Relaxed structures: R-3 ZnGeO3(0001) on I4/mmm Sr4As2O(101)

4 cells of ZnGeO3(0001) on 2 of Sr4As2O(101), with [1-210] along [010]; the film is strained by −1.1% and −2.5% in the plane and +1.5% along its normal. The learned potential PET-MAD placed the film on the substrate, for up to three pairs of terminations. DFT then relaxed up to 6 Å on each side of the interface, with the rest of the substrate held and the rest of the film rigid, and the same atoms of each slab alone.

The interface (20 As, 32 Ge, 106 O, 40 Sr and 32 Zn atoms), relaxed in r2SCAN+rVV10:
230
Lattice="4.8388 0 0 0 17.0051 0 0 0 53.76" pbc="T T F"
Sr 2.414 6.694 6.588
Sr 4.833 15.197 6.588
O 4.834 7.312 6.771
O 2.415 15.815 6.771
Sr 2.414 0.951 7.852
Sr 4.833 9.453 7.852
As 2.419 4.037 8.476
As 0 12.54 8.476
Sr 4.838 6.006 8.846
Sr 2.418 14.508 8.846
As 2.416 8.32 9.566
As 4.835 16.822 9.566
Sr 0 2.827 10.52
Sr 2.42 11.33 10.52
O 0 5.594 11.276
Sr 2.419 5.56 11.27
O 2.42 14.097 11.276
Sr 4.838 14.063 11.27
Sr 0 8.215 12.057
Sr 2.419 16.718 12.057
As 2.419 2.696 12.942
As 0 11.198 12.942
Sr 0 4.819 13.573
Sr 2.419 13.322 13.573
As 2.419 6.942 14.203
As 0 15.445 14.203
Sr 0 1.423 15.088
Sr 2.419 9.926 15.088
O 0 4.131 15.892
Sr 2.419 4.131 15.892
Sr 0 12.633 15.892
O 2.419 12.633 15.892
Sr 0 6.838 16.696
Sr 2.419 15.341 16.696
As 2.419 1.319 17.581
As 0 9.822 17.581
Sr 0 3.442 18.211
Sr 2.419 11.945 18.211
As 2.419 5.566 18.842
As 0 14.068 18.842
Sr 0 0.046 19.727
Sr 2.419 8.549 19.727
O 0 2.754 20.531
Sr 2.419 2.754 20.531
Sr 0 11.256 20.531
O 2.419 11.256 20.531
Sr 0 5.462 21.334
Sr 2.419 13.964 21.334
As 0 8.445 22.22
As 2.419 16.947 22.22
Sr 0 2.065 22.85
Sr 2.419 10.568 22.85
As 2.562 4.287 23.398
As 4.695 12.789 23.391
Sr 0.15 15.821 24.234
Sr 2.264 7.313 24.251
O 0.245 1.331 25.061
O 2.172 9.838 25.07
Sr 2.648 1.073 25.438
Sr 4.608 9.589 25.421
Sr 0.499 3.995 25.732
Sr 1.916 12.518 25.724
As 0.978 7.107 27.296
As 1.392 15.61 27.292
As 3.125 3.038 27.601
As 4.153 11.562 27.584
Sr 1.655 9.907 28.509
Sr 0.798 1.386 28.564
Sr 3.415 5.812 28.603
Sr 3.788 14.322 28.585
Zn 1.069 7.188 29.849
Zn 3.782 11.47 29.94
Zn 1.292 15.664 29.86
Zn 3.435 2.957 29.957
O 1.983 0.287 30.701
O 4.438 1.42 30.742
O 4.347 4.528 30.735
O 2.002 5.66 30.731
O 4.175 7.131 30.711
O 2.033 8.736 30.69
O 4.551 9.85 30.699
O 1.896 11.382 30.692
O 4.536 13.076 30.727
O 2.181 14.133 30.694
O 4.288 15.685 30.695
O 1.686 2.898 30.756
Ge 3.553 0.101 31.661
Ge 1.077 4.36 31.688
Ge 3.598 8.592 31.672
Ge 1.26 12.844 31.658
Ge 1.113 1.54 31.919
Ge 3.513 5.779 31.905
Ge 1.188 10.017 31.861
Ge 3.661 14.289 31.895
O 0.242 8.728 32.846
O 2.758 9.842 32.832
O 0.565 11.492 32.809
O 2.717 12.981 32.843
O 2.959 15.737 32.82
O 0.198 0.234 32.864
O 2.698 1.333 32.856
O 0.467 2.999 32.887
O 2.58 4.486 32.862
O 0.256 5.602 32.862
O 2.924 7.254 32.855
O 0.391 14.105 32.859
Zn 3.519 2.942 33.678
Zn 1.134 7.179 33.674
Zn 3.616 11.428 33.665
Zn 1.176 15.717 33.674
Zn 3.596 0.141 34.564
Zn 1.156 4.386 34.564
Zn 3.583 8.634 34.56
Zn 1.174 12.893 34.556
O 1.8 0.075 35.381
O 4.415 1.736 35.376
O 2.103 2.852 35.377
O 4.22 4.326 35.381
O 1.995 5.987 35.376
O 4.523 7.103 35.377
O 1.8 8.577 35.381
O 4.415 10.238 35.376
O 2.103 11.355 35.377
O 4.22 12.829 35.381
O 1.995 14.49 35.376
O 4.523 15.606 35.377
Ge 1.161 1.548 36.304
Ge 3.58 5.799 36.304
Ge 1.161 10.05 36.304
Ge 3.58 14.301 36.304
Ge 3.58 2.976 36.59
Ge 1.161 7.227 36.59
Ge 3.58 11.479 36.59
Ge 1.161 15.73 36.59
O 0.518 0.197 37.512
O 2.635 1.674 37.518
O 0.326 2.787 37.517
O 2.937 4.448 37.512
O 0.216 5.925 37.518
O 2.745 7.038 37.517
O 0.518 8.7 37.512
O 2.635 10.176 37.518
O 0.326 11.29 37.517
O 2.937 12.951 37.512
O 0.216 14.427 37.518
O 2.745 15.541 37.517
Zn 3.57 0.132 38.344
Zn 1.15 4.383 38.344
Zn 3.57 8.635 38.344
Zn 1.15 12.886 38.344
Zn 1.168 1.557 39.215
Zn 3.588 5.809 39.215
Zn 1.168 10.06 39.215
Zn 3.588 14.311 39.215
O 2.103 0.018 40.041
O 4.22 1.492 40.044
O 1.995 3.153 40.039
O 4.523 4.269 40.041
O 1.8 5.743 40.044
O 4.415 7.404 40.039
O 2.103 8.52 40.041
O 4.22 9.995 40.044
O 1.995 11.656 40.039
O 4.523 12.772 40.041
O 1.8 14.246 40.044
O 4.415 15.907 40.039
Ge 3.58 2.965 40.968
Ge 1.161 7.216 40.968
Ge 3.58 11.467 40.968
Ge 1.161 15.718 40.968
Ge 3.58 0.142 41.253
Ge 1.161 4.393 41.253
Ge 3.58 8.644 41.253
Ge 1.161 12.896 41.253
O 2.937 1.614 42.175
O 0.216 3.091 42.182
O 2.745 4.204 42.18
O 0.518 5.865 42.175
O 2.635 7.342 42.182
O 0.326 8.455 42.18
O 2.937 10.117 42.175
O 0.216 11.593 42.182
O 2.745 12.707 42.18
O 0.518 14.368 42.175
O 2.635 15.845 42.182
O 0.326 16.958 42.18
Zn 1.152 1.553 43.018
Zn 3.572 5.804 43.018
Zn 1.152 10.055 43.018
Zn 3.572 14.306 43.018
Zn 3.594 2.999 43.853
Zn 1.174 7.25 43.853
Zn 3.594 11.502 43.853
Zn 1.174 15.753 43.853
O 2.013 0.323 44.721
O 4.508 1.466 44.716
O 1.826 2.957 44.729
O 4.432 4.574 44.721
O 2.089 5.718 44.716
O 4.245 7.208 44.729
O 2.013 8.826 44.721
O 4.508 9.969 44.716
O 1.826 11.459 44.729
O 4.432 13.077 44.721
O 2.089 14.22 44.716
O 4.245 15.71 44.729
Ge 3.587 0.161 45.726
Ge 1.168 4.412 45.726
Ge 3.587 8.664 45.726
Ge 1.168 12.915 45.726
Ge 1.167 1.589 45.88
Ge 3.586 5.84 45.88
Ge 1.167 10.092 45.88
Ge 3.586 14.343 45.88
O 0.238 0.339 46.859
O 2.703 1.387 46.86
O 0.565 3.027 46.859
O 2.657 4.59 46.859
O 0.284 5.638 46.86
O 2.984 7.278 46.859
O 0.238 8.841 46.859
O 2.703 9.889 46.86
O 0.565 11.53 46.859
O 2.657 13.092 46.859
O 0.284 14.14 46.86
O 2.984 15.781 46.859
Zn 3.571 3.003 47.184
Zn 1.152 7.254 47.184
Zn 3.571 11.506 47.184
Zn 1.152 15.757 47.184

The strained slab of R-3 ZnGeO3(0001) alone (32 Ge, 96 O and 32 Zn atoms), relaxed in r2SCAN+rVV10:
160
Lattice="4.8388 0 0 0 17.0051 0 0 0 30.24" pbc="T T F"
Zn 3.588 2.941 6.715
Zn 1.168 7.191 6.715
Zn 3.586 11.443 6.715
Zn 1.168 15.694 6.715
O 2.036 0.304 7.038
O 4.501 1.352 7.04
O 1.755 2.916 7.038
O 4.456 4.555 7.039
O 2.082 5.604 7.04
O 4.173 7.168 7.038
O 2.036 8.806 7.038
O 4.5 9.854 7.041
O 1.754 11.418 7.039
O 4.455 13.057 7.039
O 2.082 14.106 7.041
O 4.174 15.67 7.038
Ge 3.572 0.102 8.018
Ge 1.153 4.353 8.018
Ge 3.571 8.604 8.019
Ge 1.152 12.855 8.018
Ge 1.153 1.529 8.172
Ge 3.571 5.78 8.172
Ge 1.151 10.032 8.172
Ge 3.572 14.283 8.172
O 0.231 0.224 9.183
O 2.727 1.366 9.179
O 0.494 2.985 9.168
O 2.65 4.475 9.183
O 0.307 5.617 9.178
O 2.913 7.237 9.169
O 0.231 8.726 9.183
O 2.726 9.869 9.178
O 0.493 11.488 9.168
O 2.65 12.978 9.183
O 0.308 14.119 9.178
O 2.913 15.74 9.168
Zn 3.566 2.942 10.045
Zn 1.146 7.193 10.044
Zn 3.565 11.445 10.045
Zn 1.146 15.696 10.044
Zn 3.585 0.139 10.88
Zn 1.166 4.39 10.88
Zn 3.585 8.642 10.88
Zn 1.166 12.893 10.88
O 1.799 0.077 11.723
O 4.413 1.738 11.717
O 2.102 2.854 11.719
O 4.218 4.328 11.723
O 1.994 5.989 11.717
O 4.521 7.105 11.719
O 1.799 8.579 11.723
O 4.413 10.24 11.717
O 2.102 11.356 11.719
O 4.218 12.83 11.723
O 1.994 14.491 11.717
O 4.521 15.608 11.719
Ge 1.159 1.549 12.646
Ge 3.579 5.8 12.646
Ge 1.159 10.052 12.646
Ge 3.579 14.303 12.646
Ge 3.578 2.978 12.931
Ge 1.159 7.229 12.931
Ge 3.578 11.48 12.931
Ge 1.159 15.732 12.931
O 0.516 0.199 13.853
O 2.634 1.675 13.86
O 0.324 2.789 13.858
O 2.936 4.45 13.853
O 0.214 5.926 13.86
O 2.744 7.04 13.858
O 0.516 8.701 13.853
O 2.634 10.178 13.86
O 0.324 11.291 13.858
O 2.936 12.953 13.853
O 0.214 14.429 13.86
O 2.744 15.543 13.858
Zn 3.568 0.134 14.686
Zn 1.149 4.385 14.686
Zn 3.568 8.636 14.686
Zn 1.149 12.888 14.686
Zn 1.167 1.559 15.556
Zn 3.586 5.81 15.556
Zn 1.167 10.062 15.556
Zn 3.586 14.313 15.556
O 2.102 0.02 16.382
O 4.218 1.494 16.386
O 1.994 3.155 16.381
O 4.521 4.271 16.382
O 1.799 5.745 16.386
O 4.413 7.406 16.381
O 2.102 8.522 16.382
O 4.218 9.996 16.386
O 1.994 11.657 16.381
O 4.521 12.773 16.382
O 1.799 14.248 16.386
O 4.413 15.908 16.381
Ge 3.579 2.966 17.309
Ge 1.159 7.218 17.309
Ge 3.579 11.469 17.309
Ge 1.159 15.72 17.309
Ge 3.578 0.144 17.595
Ge 1.159 4.395 17.595
Ge 3.578 8.646 17.595
Ge 1.159 12.897 17.595
O 2.936 1.616 18.517
O 0.214 3.092 18.523
O 2.744 4.206 18.522
O 0.516 5.867 18.517
O 2.634 7.344 18.523
O 0.324 8.457 18.522
O 2.936 10.118 18.517
O 0.214 11.595 18.523
O 2.744 12.708 18.522
O 0.516 14.37 18.517
O 2.634 15.846 18.523
O 0.324 16.96 18.522
Zn 1.151 1.554 19.36
Zn 3.57 5.806 19.36
Zn 1.151 10.057 19.36
Zn 3.57 14.308 19.36
Zn 3.592 3.001 20.194
Zn 1.173 7.252 20.194
Zn 3.592 11.503 20.194
Zn 1.173 15.755 20.194
O 2.011 0.325 21.062
O 4.507 1.468 21.057
O 1.824 2.958 21.07
O 4.431 4.576 21.062
O 2.087 5.719 21.057
O 4.244 7.21 21.07
O 2.011 8.828 21.062
O 4.507 9.971 21.057
O 1.824 11.461 21.07
O 4.431 13.079 21.062
O 2.087 14.222 21.057
O 4.244 15.712 21.07
Ge 3.585 0.163 22.068
Ge 1.166 4.414 22.068
Ge 3.585 8.665 22.068
Ge 1.166 12.917 22.068
Ge 1.165 1.591 22.221
Ge 3.585 5.842 22.221
Ge 1.165 10.094 22.221
Ge 3.585 14.345 22.221
O 0.236 0.34 23.2
O 2.702 1.388 23.202
O 0.563 3.029 23.2
O 2.655 4.591 23.2
O 0.282 5.64 23.202
O 2.983 7.28 23.2
O 0.236 8.843 23.2
O 2.702 9.891 23.202
O 0.563 11.531 23.2
O 2.655 13.094 23.2
O 0.282 14.142 23.202
O 2.983 15.783 23.2
Zn 3.57 3.005 23.525
Zn 1.15 7.256 23.525
Zn 3.57 11.507 23.525
Zn 1.15 15.758 23.525

The interface (20 As, 32 Ge, 106 O, 40 Sr and 32 Zn atoms), relaxed in r2SCAN+rVV10:
230
Lattice="4.8388 0 0 0 17.0051 0 0 0 53.76" pbc="T T F"
Sr 2.403 1.093 6.705
Sr 4.822 9.595 6.705
As 2.42 3.874 7.409
Sr 0.001 5.827 7.414
As 0.001 12.376 7.409
Sr 2.42 14.329 7.414
As 2.408 8.254 8.188
As 4.827 16.756 8.188
Sr 4.836 2.753 9.346
Sr 2.417 11.256 9.346
O 4.837 5.588 9.909
O 2.418 14.091 9.909
Sr 2.418 5.53 9.967
Sr 4.838 14.033 9.967
Sr 4.836 8.13 10.73
Sr 2.417 16.632 10.73
As 2.419 2.696 11.657
As 0 11.198 11.657
Sr 0 4.819 12.288
Sr 2.419 13.322 12.288
As 2.419 6.942 12.918
As 0 15.445 12.918
Sr 0 1.423 13.803
Sr 2.419 9.926 13.803
O 0 4.131 14.607
Sr 2.419 4.131 14.607
Sr 0 12.633 14.607
O 2.419 12.633 14.607
Sr 0 6.838 15.411
Sr 2.419 15.341 15.411
As 2.419 1.319 16.296
As 0 9.822 16.296
Sr 0 3.442 16.926
Sr 2.419 11.945 16.926
As 2.419 5.566 17.557
As 0 14.068 17.557
Sr 0 0.046 18.442
Sr 2.419 8.549 18.442
O 0 2.754 19.246
Sr 2.419 2.754 19.246
Sr 0 11.256 19.246
O 2.419 11.256 19.246
Sr 0 5.462 20.049
Sr 2.419 13.964 20.049
As 0 8.445 20.935
As 2.419 16.947 20.935
Sr 0 2.065 21.565
Sr 2.419 10.568 21.565
As 2.419 4.189 22.195
As 0 12.691 22.195
Sr 2.419 7.172 23.081
Sr 0 15.674 23.081
Sr 2.266 1.391 23.917
Sr 0.156 9.89 23.915
O 4.679 1.526 23.975
O 2.582 10.034 23.98
Sr 0.05 4.151 24.549
Sr 2.371 12.652 24.552
As 0.343 7.111 25.372
As 2.08 15.613 25.362
Sr 4.375 0.41 26.24
Sr 2.894 8.939 26.257
As 1.405 2.941 27.192
As 1.009 11.438 27.21
Sr 3.588 5.113 28.114
Sr 3.623 13.605 28.144
O 3.986 16.104 28.245
O 3.267 7.605 28.252
Sr 1.586 0.02 28.54
Sr 0.844 8.474 28.561
Zn 1.27 3.104 29.639
Zn 1.208 11.611 29.654
Zn 3.484 7.429 30.145
Zn 3.799 15.934 30.14
O 2.113 4.72 30.514
O 4.472 5.809 30.533
O 2.181 13.195 30.512
O 4.577 14.245 30.548
O 4.684 0.512 30.647
O 2.146 1.535 30.597
O 4.326 3.198 30.558
O 1.997 10.041 30.629
O 4.292 11.65 30.603
O 1.689 7.445 30.67
O 4.5 8.953 30.689
O 1.922 15.918 30.652
Ge 3.701 1.777 31.546
Ge 1.168 5.947 31.573
Ge 3.564 10.262 31.567
Ge 1.274 14.439 31.559
Ge 3.608 4.54 31.672
Ge 3.67 13.022 31.704
Ge 1.276 0.336 31.837
Ge 1.143 8.825 31.868
O 2.997 3.109 32.687
O 0.333 4.729 32.702
O 2.686 5.84 32.685
O 2.97 11.617 32.72
O 0.395 13.235 32.723
O 2.76 14.331 32.698
O 0.608 15.832 32.725
O 2.858 0.49 32.758
O 0.319 1.629 32.784
O 0.526 7.315 32.796
O 2.74 8.988 32.77
O 0.215 10.112 32.809
Zn 1.228 3.184 33.561
Zn 3.573 7.378 33.586
Zn 1.2 11.646 33.567
Zn 3.659 15.872 33.577
Zn 3.647 1.699 34.447
Zn 1.206 5.961 34.451
Zn 3.644 10.2 34.46
Zn 1.226 14.452 34.45
O 4.468 0.102 35.269
O 1.854 1.763 35.275
O 4.577 3.237 35.271
O 2.049 4.353 35.269
O 4.273 6.014 35.275
O 2.157 7.488 35.271
O 4.468 8.604 35.269
O 1.854 10.265 35.275
O 4.577 11.74 35.271
O 2.049 12.856 35.269
O 4.273 14.517 35.275
O 2.157 15.991 35.271
Ge 1.214 0.29 36.198
Ge 3.634 4.542 36.198
Ge 1.214 8.793 36.198
Ge 3.634 13.044 36.198
Ge 1.214 3.113 36.483
Ge 3.634 7.364 36.483
Ge 1.214 11.616 36.483
Ge 3.634 15.867 36.483
O 2.689 0.164 37.412
O 0.572 1.641 37.405
O 2.799 3.302 37.41
O 0.269 4.415 37.412
O 2.991 5.892 37.405
O 0.379 7.553 37.41
O 2.689 8.667 37.412
O 0.572 10.143 37.405
O 2.799 11.805 37.41
O 0.269 12.918 37.412
O 2.991 14.395 37.405
O 0.379 16.056 37.41
Zn 3.623 1.706 38.238
Zn 1.204 5.957 38.238
Zn 3.623 10.208 38.238
Zn 1.204 14.46 38.238
Zn 1.222 0.281 39.108
Zn 3.641 4.532 39.108
Zn 1.222 8.783 39.108
Zn 3.641 13.034 39.108
O 4.273 0.346 39.938
O 2.157 1.82 39.934
O 4.468 2.936 39.933
O 1.854 4.597 39.938
O 4.577 6.071 39.934
O 2.049 7.187 39.933
O 4.273 8.848 39.938
O 2.157 10.323 39.934
O 4.468 11.439 39.933
O 1.854 13.1 39.938
O 4.577 14.574 39.934
O 2.049 15.69 39.933
Ge 1.214 3.125 40.861
Ge 3.634 7.376 40.861
Ge 1.214 11.627 40.861
Ge 3.634 15.878 40.861
Ge 3.634 1.696 41.147
Ge 1.214 5.947 41.147
Ge 3.634 10.198 41.147
Ge 1.214 14.45 41.147
O 2.991 0.224 42.069
O 0.379 1.885 42.074
O 2.689 2.998 42.075
O 0.572 4.475 42.069
O 2.799 6.136 42.074
O 0.269 7.25 42.075
O 2.991 8.726 42.069
O 0.379 10.388 42.074
O 2.689 11.501 42.075
O 0.572 12.978 42.069
O 2.799 14.639 42.074
O 0.269 15.752 42.075
Zn 1.206 0.285 42.912
Zn 3.625 4.537 42.912
Zn 1.206 8.788 42.912
Zn 3.625 13.039 42.912
Zn 1.228 3.09 43.746
Zn 3.647 7.341 43.746
Zn 1.228 11.593 43.746
Zn 3.647 15.844 43.746
O 4.562 0.372 44.609
O 2.067 1.515 44.614
O 4.299 3.132 44.622
O 2.143 4.623 44.609
O 4.486 5.766 44.614
O 1.88 7.384 44.622
O 4.562 8.874 44.609
O 2.067 10.017 44.614
O 4.299 11.635 44.622
O 2.143 13.125 44.609
O 4.486 14.268 44.614
O 1.88 15.886 44.622
Ge 3.641 1.677 45.62
Ge 1.221 5.928 45.62
Ge 3.641 10.179 45.62
Ge 1.221 14.431 45.62
Ge 1.22 0.249 45.773
Ge 3.64 4.5 45.773
Ge 1.22 8.751 45.773
Ge 3.64 13.002 45.773
O 2.757 0.451 46.754
O 0.291 1.499 46.752
O 3.038 3.062 46.752
O 0.338 4.702 46.754
O 2.711 5.75 46.752
O 0.619 7.313 46.752
O 2.757 8.954 46.754
O 0.291 10.002 46.752
O 3.038 11.565 46.752
O 0.338 13.205 46.754
O 2.711 14.253 46.752
O 0.619 15.816 46.752
Zn 1.205 3.086 47.077
Zn 3.625 7.337 47.077
Zn 1.205 11.589 47.077
Zn 3.625 15.84 47.077
